Relaxed structures: Im-3m Li(110) on Fd-3m LuRh2(110)

9 cells of Li(110) on 2 of LuRh2(110), with [1-1-1] along [1-1-2]; the film is strained by +0.3% and +0.3% in the plane and −0.1% along its normal. The learned potential PET-MAD placed the film on the substrate, for up to three pairs of terminations. DFT then relaxed up to 6 Å on each side of the interface, with the rest of the substrate held and the rest of the film rigid, and the same atoms of each slab alone.

The interface (Li45Lu20Rh40), relaxed in r2SCAN+rVV10:
105
Lattice="5.2251 7.3894 0 -5.2251 7.3894 0 0 0 35.84" pbc="T T F"
Lu 0.002 1.974 6.88
Rh -1.3 4.613 6.912
Rh 1.31 4.62 6.913
Lu -2.614 7.254 6.878
Lu 2.611 7.254 6.878
Lu 0.001 9.363 6.88
Rh -1.3 12.003 6.912
Rh 1.31 12.01 6.913
Rh -0.002 6.549 7.911
Rh -2.611 10.075 7.912
Rh 2.614 10.075 7.912
Rh -0.002 13.938 7.911
Rh -3.913 8.307 9.343
Rh -1.3 8.317 9.345
Rh 1.312 8.307 9.343
Rh 3.925 8.317 9.345
Lu 0 3.728 9.39
Lu -2.611 5.504 9.391
Lu 2.614 5.504 9.391
Lu 0 11.118 9.39
Rh 0.001 6.437 10.561
Rh -2.613 10.188 10.561
Rh 2.612 10.187 10.561
Rh 0.001 13.827 10.561
Lu 0 1.847 11.923
Rh -1.306 4.618 11.923
Rh 1.306 4.618 11.923
Lu -2.613 7.389 11.923
Lu 2.613 7.389 11.923
Lu 0 9.237 11.923
Rh -1.306 12.008 11.923
Rh 1.306 12.008 11.923
Rh -0.021 13.9 13.149
Rh -0.003 6.503 13.152
Rh -2.61 10.124 13.15
Rh 2.623 10.133 13.17
Lu 0 3.712 14.481
Lu -2.614 5.531 14.518
Lu 2.622 5.545 14.501
Rh -3.918 8.31 14.513
Rh -1.317 8.3 14.529
Rh 1.295 8.324 14.504
Lu 0.003 11.094 14.502
Rh 3.914 8.325 14.553
Rh 0.01 6.406 15.744
Rh -2.613 10.219 15.731
Rh 0.053 13.763 15.731
Rh 2.55 10.24 15.795
Lu -0.01 1.915 17.044
Rh -1.265 11.985 17.047
Rh -1.257 4.588 17.053
Rh 1.357 4.637 17.078
Lu -2.625 7.29 17.144
Lu 2.596 7.39 17.088
Lu -0.014 9.263 17.071
Rh 1.329 12.068 17.309
Rh -2.567 9.994 18.345
Rh -0.188 14.165 18.281
Rh 0.063 6.611 18.362
Rh 2.633 10.02 18.411
Li 0.359 3.853 19.276
Li 2.722 5.383 19.296
Li -1.852 5.07 19.404
Li -0.263 11.043 19.357
Li -3.978 8.484 19.705
Li -1.384 8.15 19.817
Li 1.27 8.358 19.768
Li 3.914 8.398 19.894
Li 1.07 13.187 20.023
Li 0.694 6.001 21.403
Li -2.822 10.318 21.432
Li 1.903 10.853 21.427
Li -0.617 3.23 21.979
Li -1.049 12.639 21.953
Li -2.037 6.438 22.084
Li -4.687 7.681 22.176
Li -0.282 9.1 22.163
Li 2.684 8.075 22.252
Li -0.143 1.692 24.374
Li 1.598 4.155 24.374
Li -1.304 4.976 24.374
Li 3.34 6.618 24.374
Li 0.437 7.439 24.374
Li -2.466 8.26 24.374
Li 2.179 9.902 24.374
Li -0.724 10.723 24.374
Li 1.018 13.186 24.374
Li -0.723 3.336 26.788
Li 1.018 5.799 26.788
Li -1.884 6.62 26.788
Li -4.787 7.441 26.788
Li 2.76 8.262 26.788
Li -0.143 9.083 26.788
Li -3.045 9.904 26.788
Li 1.599 11.546 26.788
Li -1.304 12.368 26.788
Li -0.145 1.694 29.147
Li 1.597 4.157 29.147
Li -1.306 4.978 29.147
Li 3.339 6.62 29.147
Li 0.436 7.441 29.147
Li -2.467 8.263 29.147
Li 2.177 9.905 29.147
Li -0.725 10.726 29.147
Li 1.016 13.189 29.147

The strained slab of Im-3m Li(110) alone (Li45), relaxed in r2SCAN+rVV10:
45
Lattice="5.2251 7.3894 0 -5.2251 7.3894 0 0 0 23.04" pbc="T T F"
Li -0.119 1.73 6.75
Li 1.622 4.193 6.75
Li -1.281 5.014 6.75
Li 3.364 6.656 6.75
Li 0.461 7.477 6.75
Li -2.442 8.298 6.75
Li 2.203 9.94 6.75
Li -0.7 10.762 6.75
Li 1.042 13.225 6.75
Li -0.697 3.372 9.108
Li 1.045 5.835 9.108
Li -1.858 6.656 9.108
Li -4.761 7.477 9.108
Li 2.787 8.298 9.108
Li -0.116 9.119 9.108
Li -3.019 9.94 9.108
Li 1.626 11.583 9.108
Li -1.277 12.404 9.108
Li -0.117 1.727 11.517
Li 1.625 4.19 11.517
Li -1.278 5.011 11.517
Li 3.366 6.653 11.517
Li 0.464 7.474 11.517
Li -2.439 8.295 11.517
Li 2.205 9.938 11.517
Li -0.698 10.759 11.517
Li 1.044 13.222 11.517
Li -0.697 3.371 13.93
Li 1.045 5.835 13.93
Li -1.858 6.655 13.93
Li -4.761 7.477 13.93
Li 2.786 8.298 13.93
Li -0.116 9.119 13.93
Li -3.019 9.94 13.93
Li 1.625 11.582 13.93
Li -1.278 12.403 13.93
Li -0.118 1.729 16.29
Li 1.623 4.193 16.29
Li -1.28 5.014 16.29
Li 3.365 6.656 16.29
Li 0.462 7.477 16.29
Li -2.441 8.298 16.29
Li 2.204 9.94 16.29
Li -0.699 10.761 16.29
Li 1.043 13.224 16.29

The interface (Li45Lu20Rh40), relaxed in r2SCAN+rVV10:
105
Lattice="5.2251 7.3894 0 -5.2251 7.3894 0 0 0 38.4" pbc="T T F"
Rh -2.608 10.484 7.58
Rh 2.617 10.484 7.58
Lu 0.004 3.509 8.617
Lu 0.004 10.898 8.617
Lu -2.611 5.57 8.733
Lu 2.615 5.571 8.733
Rh -3.912 8.315 8.819
Rh -1.304 8.319 8.816
Rh 1.313 8.315 8.819
Rh 3.921 8.319 8.816
Rh 0.001 6.382 9.851
Rh 0.001 13.772 9.851
Rh -2.607 10.119 10.08
Rh 2.618 10.119 10.08
Lu 0.002 1.824 11.299
Rh -1.298 4.606 11.289
Rh 1.3 4.605 11.29
Lu -2.611 7.381 11.301
Lu 2.614 7.381 11.301
Lu 0.002 9.214 11.299
Rh -1.298 11.996 11.289
Rh 1.3 11.995 11.29
Rh 0 6.486 12.529
Rh 0.001 13.875 12.529
Rh -2.612 10.174 12.629
Rh 2.613 10.174 12.629
Lu 0 3.695 13.898
Lu -2.613 5.542 13.898
Lu 2.613 5.542 13.898
Rh -3.919 8.313 13.898
Rh -1.306 8.313 13.898
Rh 1.306 8.313 13.898
Rh 3.919 8.313 13.898
Lu 0 11.084 13.898
Rh 0.002 6.453 15.188
Rh -2.62 10.147 15.193
Rh 2.616 10.159 15.186
Rh -0.005 13.831 15.171
Lu 0.003 1.804 16.425
Rh -1.301 4.609 16.499
Rh 1.3 4.601 16.497
Lu -2.607 7.378 16.473
Lu 2.608 7.393 16.45
Lu -0.002 9.212 16.453
Rh -1.303 11.983 16.494
Rh 1.301 11.999 16.499
Rh 2.599 10.109 17.735
Rh -2.6 10.092 17.752
Rh -0.015 13.861 17.834
Rh 0.005 6.483 17.875
Lu 2.576 5.589 18.949
Lu 0.022 3.564 18.981
Lu -2.568 5.581 18.991
Rh 3.924 8.357 19.04
Lu -0.021 11.02 19.002
Rh -3.902 8.297 19.052
Rh -1.284 8.377 19.113
Rh 1.298 8.383 19.081
Rh -2.708 10.445 20.332
Rh 2.631 10.52 20.303
Li -0.068 14.002 20.558
Li 0.146 6.598 20.734
Li 0.133 1.762 21.295
Li -2.541 7.763 21.307
Li 2.626 8.108 21.315
Li -0.12 9.418 21.366
Li -0.946 4.298 21.821
Li 1.383 12.106 21.826
Li 3.365 4.823 21.863
Li -2.64 9.614 23.354
Li 2.143 10.105 23.44
Li 1.217 4.928 23.65
Li -4.48 6.944 23.697
Li 0.022 7.886 23.822
Li -1.923 5.641 23.944
Li 3.139 7.17 23.935
Li -0.36 2.396 24.008
Li -0.449 11.495 24.028
Li 0.223 0.749 26.22
Li 1.964 3.212 26.22
Li -0.938 4.033 26.22
Li 3.706 5.675 26.22
Li 0.803 6.496 26.22
Li -2.099 7.317 26.22
Li 2.545 8.959 26.22
Li -0.358 9.78 26.22
Li 1.384 12.244 26.22
Li -0.357 2.393 28.634
Li 1.385 4.856 28.634
Li -1.518 5.677 28.634
Li -4.421 6.498 28.634
Li 3.126 7.319 28.634
Li 0.223 8.141 28.634
Li -2.679 8.962 28.634
Li 1.965 10.604 28.634
Li -0.938 11.425 28.634
Li 0.221 0.751 30.994
Li 1.963 3.214 30.994
Li -0.94 4.036 30.994
Li 3.705 5.678 30.994
Li 0.802 6.499 30.994
Li -2.101 7.32 30.994
Li 2.544 8.962 30.994
Li -0.359 9.783 30.994
Li 1.383 12.246 30.994

The interface (Li45Lu20Rh40), relaxed in r2SCAN+rVV10:
105
Lattice="5.2251 7.3894 0 -5.2251 7.3894 0 0 0 38.4" pbc="T T F"
Rh 0.002 6.204 7.622
Rh -2.611 10.425 7.622
Rh 2.614 10.425 7.622
Rh 0.002 13.594 7.622
Lu 0.002 3.604 8.631
Lu -2.61 5.625 8.634
Lu 2.615 5.625 8.634
Lu 0.002 10.993 8.631
Rh -3.918 8.313 8.825
Rh -1.308 8.311 8.827
Rh 1.307 8.313 8.825
Rh 3.917 8.311 8.827
Rh 0.004 6.462 10.122
Rh -2.61 10.159 10.124
Rh 2.615 10.159 10.124
Rh 0.004 13.852 10.122
Lu 0.001 1.848 11.348
Lu -2.612 7.383 11.347
Lu 2.613 7.383 11.347
Lu 0.001 9.237 11.348
Rh -1.306 4.619 11.404
Rh 1.307 4.618 11.406
Rh -1.306 12.008 11.404
Rh 1.307 12.007 11.406
Rh 0 6.466 12.711
Rh -2.613 10.16 12.711
Rh 2.613 10.161 12.711
Rh 0 13.855 12.711
Lu 0 3.695 14.018
Lu -2.613 5.542 14.018
Lu 2.613 5.542 14.018
Rh -3.919 8.313 14.018
Rh -1.306 8.313 14.018
Rh 1.306 8.313 14.018
Rh 3.919 8.313 14.018
Lu 0 11.084 14.018
Rh -2.612 10.149 15.336
Rh 0 13.871 15.342
Rh 0.006 6.486 15.35
Rh 2.614 10.148 15.351
Lu -0.001 1.822 16.532
Lu -2.61 7.421 16.526
Lu 2.612 7.432 16.524
Lu 0.003 9.216 16.544
Rh -1.303 4.625 16.62
Rh 1.306 4.61 16.621
Rh -1.306 12.005 16.615
Rh 1.305 12.014 16.622
Rh 0.014 6.468 17.989
Rh -2.605 10.144 17.962
Rh 2.612 10.18 17.995
Rh -0.009 13.861 17.969
Lu 0.001 3.581 19.027
Lu -2.588 5.647 19.006
Lu 2.61 5.675 18.993
Lu -0.028 10.988 19.035
Rh -3.923 8.303 19.158
Rh -1.31 8.294 19.174
Rh 1.291 8.344 19.187
Rh 3.905 8.319 19.17
Li -2.703 10.12 20.688
Li 0.085 13.813 20.707
Li 0.063 6.28 20.85
Li 2.623 10.316 20.794
Li 0.006 1.558 21.374
Li -2.559 7.581 21.38
Li 2.584 7.705 21.393
Li -0.083 9.024 21.394
Li -1.736 12.208 21.927
Li -2.28 4.929 23.003
Li 0.617 4.063 23.101
Li 1.188 9.938 23.739
Li 0.148 13.194 23.707
Li -0.617 7.36 23.787
Li -3.582 8.263 23.84
Li 3.955 8.981 23.836
Li -1.745 10.388 23.843
Li 2.231 6.516 23.882
Li 1.171 2.443 26.122
Li -1.732 3.264 26.122
Li 2.913 4.906 26.122
Li 0.01 5.727 26.122
Li -2.893 6.548 26.122
Li 4.654 7.369 26.122
Li 1.752 8.19 26.122
Li -1.151 9.011 26.122
Li 0.59 11.474 26.122
Li 0.591 4.087 28.536
Li -2.312 4.908 28.536
Li 2.333 6.55 28.536
Li -0.57 7.371 28.536
Li -3.473 8.192 28.536
Li 4.075 9.013 28.536
Li 1.172 9.834 28.536
Li -1.731 10.655 28.536
Li 0.011 13.118 28.536
Li 1.17 2.445 30.896
Li -1.733 3.266 30.896
Li 2.911 4.908 30.896
Li 0.009 5.729 30.896
Li -2.894 6.55 30.896
Li 4.653 7.371 30.896
Li 1.75 8.192 30.896
Li -1.153 9.014 30.896
Li 0.589 11.477 30.896
